Relaxed structures from a DFT study of one Pt atom on free-standing pristine monolayer 1H-MoS2, at 4% biaxial tension

They can include metastable forms and reference structures, such as a clean host or a free molecule. Learned potentials proposed many of the starting structures, and made any amorphous part.

A slab (Mo27PtS54), relaxed in r2SCAN+rVV10:
82
Lattice="14.8468 8.5718 0 -14.8468 8.5718 0 0 0 17" pbc="T T F"
S -1.65 0.952 6.001
S -6.602 3.811 5.989
S -3.305 3.825 5.979
S 0.003 3.825 5.978
S 3.301 3.811 5.988
S 6.598 3.81 5.989
S -11.547 6.666 5.992
S -8.249 6.667 5.99
S -4.951 6.672 5.989
S -1.651 6.668 5.992
S 1.65 6.672 5.988
S 4.948 6.667 5.989
S 8.246 6.666 5.99
S -13.182 9.52 5.978
S -9.893 9.522 5.988
S -6.599 9.524 5.99
S -3.3 9.524 5.99
S -0.001 9.524 5.99
S 3.298 9.524 5.99
S 6.592 9.523 5.988
S 9.881 9.52 5.978
S -4.953 12.378 5.988
S -1.65 12.379 5.989
S 1.653 12.378 5.989
S 4.948 12.382 5.99
S -3.311 15.227 5.978
S 0.011 15.227 5.979
Mo -3.328 1.92 7.488
Mo 0.027 1.92 7.488
Mo -8.25 4.763 7.508
Mo -4.95 4.768 7.505
Mo -1.65 4.761 7.508
Mo 1.648 4.768 7.504
Mo 4.949 4.762 7.507
Mo 8.247 4.761 7.508
Mo -13.199 7.62 7.507
Mo -9.897 7.619 7.509
Mo -6.6 7.62 7.508
Mo -3.301 7.62 7.509
Mo 0 7.62 7.509
Mo 3.299 7.62 7.508
Mo 6.596 7.619 7.508
Mo 9.898 7.62 7.507
Mo -11.543 10.473 7.504
Mo -8.248 10.477 7.508
Mo -4.95 10.476 7.508
Mo -1.65 10.475 7.508
Mo 1.649 10.476 7.509
Mo 4.947 10.477 7.508
Mo 8.242 10.473 7.505
Mo -3.305 13.331 7.505
Mo 0.005 13.331 7.505
Mo 3.299 13.333 7.509
Mo -1.65 16.16 7.488
S -1.65 0.953 8.97
S 1.649 0.958 9.022
S -6.599 3.809 9.023
S -3.306 3.806 9.022
S 0.005 3.806 9.022
S 3.298 3.809 9.022
S 6.598 3.81 9.026
S -11.55 6.668 9.026
S -8.249 6.666 9.027
S -4.95 6.669 9.027
S -1.651 6.664 9.026
S 1.649 6.668 9.026
S 4.948 6.666 9.026
S 8.249 6.668 9.025
S -9.897 9.524 9.026
S -6.599 9.524 9.027
S -3.299 9.524 9.027
S -0.001 9.524 9.027
S 3.299 9.524 9.027
S 6.596 9.523 9.026
S 9.897 9.53 9.021
S -4.951 12.38 9.026
S -1.65 12.382 9.023
S 1.65 12.38 9.027
S 4.949 12.382 9.027
S -3.295 15.236 9.022
S -0.006 15.236 9.022
Pt -1.649 0.957 11.022

A slab (Mo27PtS54), relaxed in r2SCAN+rVV10:
82
Lattice="14.8468 8.5718 0 -14.8468 8.5718 0 0 0 17" pbc="T T F"
S -3.303 3.8 6.412
S 3.301 3.8 6.412
S -8.251 6.657 6.393
S -4.951 6.654 6.394
S -1.653 6.655 6.398
S 1.651 6.655 6.398
S 4.949 6.654 6.395
S 8.249 6.657 6.393
S -9.898 9.515 6.398
S -6.599 9.512 6.389
S -3.3 9.514 6.389
S -0.001 9.511 6.392
S 3.298 9.514 6.389
S 6.597 9.512 6.389
S 9.896 9.515 6.398
S -8.25 12.372 6.395
S -4.951 12.37 6.389
S -1.649 12.37 6.394
S 1.647 12.37 6.394
S 4.949 12.37 6.389
S 8.248 12.372 6.395
S -3.299 15.225 6.398
S -0.001 15.224 6.412
S 3.297 15.225 6.398
S -1.637 0.949 6.454
S 1.634 0.949 6.454
S -0.001 3.782 6.453
Mo -4.957 4.754 7.921
Mo -1.67 4.77 7.934
Mo 1.667 4.77 7.934
Mo 4.954 4.755 7.921
Mo -9.896 7.606 7.916
Mo -6.6 7.609 7.91
Mo -3.303 7.615 7.911
Mo -0.001 7.611 7.915
Mo 3.301 7.615 7.911
Mo 6.598 7.609 7.91
Mo 9.894 7.606 7.916
Mo -11.523 10.472 7.935
Mo -8.242 10.464 7.912
Mo -4.95 10.465 7.907
Mo -1.652 10.464 7.91
Mo 1.65 10.464 7.91
Mo 4.948 10.465 7.907
Mo 8.24 10.464 7.912
Mo 11.52 10.472 7.935
Mo -6.599 13.322 7.91
Mo -3.305 13.316 7.912
Mo -0.001 13.314 7.921
Mo 3.303 13.316 7.912
Mo 6.597 13.322 7.91
Mo -1.658 16.153 7.935
Mo 1.656 16.153 7.935
Mo -0.001 1.893 7.96
S -3.315 3.807 9.446
S 3.313 3.807 9.447
S -8.246 6.654 9.429
S -4.954 6.663 9.432
S -1.661 6.68 9.439
S 1.658 6.68 9.439
S 4.952 6.663 9.432
S 8.244 6.654 9.429
S -9.873 9.509 9.439
S -6.594 9.513 9.428
S -3.303 9.518 9.428
S -0.001 9.516 9.429
S 3.301 9.518 9.428
S 6.592 9.513 9.428
S 9.871 9.509 9.439
S -8.241 12.37 9.432
S -4.953 12.365 9.428
S -1.655 12.362 9.432
S 1.653 12.362 9.432
S 4.951 12.365 9.428
S 8.239 12.37 9.432
S -3.317 15.207 9.439
S -0.001 15.21 9.446
S 3.315 15.207 9.439
S -0.001 3.924 9.521
S -13.09 9.449 9.522
S 13.087 9.449 9.522
Pt -0.001 1.892 10.611

A slab (Mo27PtS54), relaxed in r2SCAN+rVV10:
82
Lattice="14.8468 8.5718 0 -14.8468 8.5718 0 0 0 17" pbc="T T F"
S -3.249 3.988 6.916
S 7.942 6.489 6.904
S -11.33 6.585 6.94
S -1.583 1.131 6.973
S 3.284 3.821 6.982
S 0.058 3.95 6.955
S 11.191 6.546 6.954
S -8.14 6.602 6.969
S 4.852 6.642 6.972
S -4.906 6.692 6.976
S 1.642 6.739 6.967
S -1.615 6.756 6.975
S 10.004 9.415 7.041
S -9.864 9.456 6.982
S -6.604 9.475 6.971
S 3.335 9.529 6.974
S 6.626 9.491 6.981
S -13.083 9.556 7
S -3.294 9.55 6.982
S 0.017 9.585 6.984
S -8.346 12.277 6.971
S -5.053 12.3 6.981
S 1.752 12.348 6.966
S 5.042 12.334 6.979
S 8.322 12.323 6.983
S -1.653 12.428 7.002
S 0.28 15.168 7.013
Mo 0.125 2.13 8.499
Mo -3.242 2.24 8.5
Mo -8.154 4.712 8.5
Mo 4.898 4.734 8.5
Mo -4.898 4.798 8.5
Mo -1.605 4.871 8.5
Mo 1.659 4.855 8.5
Mo 9.438 7.318 8.5
Mo -12.847 7.546 8.499
Mo -9.766 7.535 8.5
Mo -6.553 7.594 8.5
Mo 3.27 7.642 8.5
Mo 6.476 7.563 8.5
Mo -3.27 7.661 8.5
Mo 0.018 7.692 8.5
Mo 11.743 8.267 8.499
Mo -8.259 10.401 8.5
Mo -4.99 10.431 8.5
Mo 4.998 10.446 8.5
Mo 8.284 10.422 8.5
Mo -11.488 10.479 8.5
Mo -1.65 10.516 8.5
Mo 1.711 10.483 8.5
Mo -6.757 13.222 8.5
Mo -3.434 13.248 8.5
Mo 0.12 13.227 8.499
Mo 3.419 13.293 8.499
Pt -0.636 16.651 8.499
S -1.582 1.13 10.026
S 3.284 3.821 10.018
S 0.058 3.95 10.045
S 11.192 6.547 10.045
S -8.141 6.602 10.031
S 4.852 6.642 10.028
S -4.906 6.692 10.023
S 1.642 6.739 10.033
S -1.615 6.756 10.025
S 10.004 9.415 9.959
S -9.864 9.456 10.017
S -6.604 9.475 10.029
S 3.335 9.529 10.026
S 6.626 9.492 10.018
S -13.083 9.556 9.999
S -3.294 9.551 10.017
S 0.017 9.586 10.015
S -8.346 12.277 10.029
S -5.053 12.3 10.019
S 1.752 12.349 10.033
S 5.042 12.334 10.02
S 8.322 12.323 10.016
S -1.653 12.428 9.996
S 0.28 15.168 9.985
S -3.249 3.988 10.083
S 7.942 6.489 10.096
S -11.331 6.585 10.059

A slab (Mo27PtS54), relaxed in r2SCAN+rVV10:
82
Lattice="14.8468 8.5718 0 -14.8468 8.5718 0 0 0 17" pbc="T T F"
S -6.61 3.815 6.605
S -3.3 3.817 6.633
S 3.298 3.817 6.632
S 6.608 3.815 6.605
S -8.264 6.673 6.617
S -4.955 6.671 6.599
S -1.649 6.651 6.617
S 1.647 6.651 6.617
S 4.953 6.671 6.599
S 8.262 6.673 6.617
S -9.893 9.52 6.632
S -6.594 9.527 6.599
S -3.301 9.518 6.599
S -0.001 9.512 6.605
S 3.299 9.518 6.599
S 6.592 9.527 6.599
S 9.891 9.52 6.633
S -4.938 12.391 6.617
S -1.657 12.378 6.632
S 1.655 12.378 6.632
S 4.936 12.391 6.617
S -0.001 3.776 6.69
S -11.578 6.684 6.69
S 11.575 6.684 6.69
S -1.629 0.94 6.796
S 1.627 0.94 6.795
S -0.001 15.264 6.795
Mo -8.252 4.764 8.129
Mo -4.966 4.779 8.127
Mo 4.964 4.779 8.127
Mo 8.25 4.764 8.129
Mo -6.598 7.624 8.121
Mo -3.305 7.618 8.121
Mo -0.001 7.616 8.129
Mo 3.303 7.618 8.121
Mo 6.596 7.624 8.121
Mo -8.227 10.482 8.127
Mo -4.947 10.473 8.121
Mo -1.657 10.455 8.127
Mo 1.655 10.455 8.127
Mo 4.944 10.473 8.121
Mo 8.225 10.482 8.127
Mo -3.356 1.937 8.165
Mo 3.354 1.937 8.165
Mo -1.657 4.777 8.166
Mo 1.655 4.777 8.166
Mo -9.883 7.618 8.166
Mo 9.88 7.618 8.166
Mo -3.31 13.321 8.166
Mo -0.001 13.27 8.165
Mo 3.308 13.321 8.166
Mo -0.001 1.966 8.305
Mo -13.146 7.589 8.305
Mo 13.143 7.588 8.305
S -6.611 3.816 9.645
S 6.609 3.816 9.645
S -4.958 6.679 9.642
S 4.956 6.679 9.641
S -6.585 9.525 9.641
S -3.307 9.511 9.641
S -0.001 9.511 9.645
S 3.305 9.511 9.641
S 6.583 9.525 9.642
S -3.344 3.857 9.667
S -0.001 3.893 9.733
S 3.342 3.858 9.667
S -11.477 6.626 9.733
S 11.474 6.625 9.733
S -8.225 6.662 9.657
S -1.659 6.691 9.657
S 1.656 6.691 9.657
S 8.223 6.662 9.657
S -9.835 9.538 9.667
S 9.833 9.538 9.667
S -1.67 12.32 9.667
S 1.668 12.319 9.667
S -4.967 12.363 9.657
S 4.965 12.363 9.657
S -1.88 1.085 9.876
S 1.878 1.085 9.875
S -0.002 14.974 9.876
Pt -0.002 0 10.401
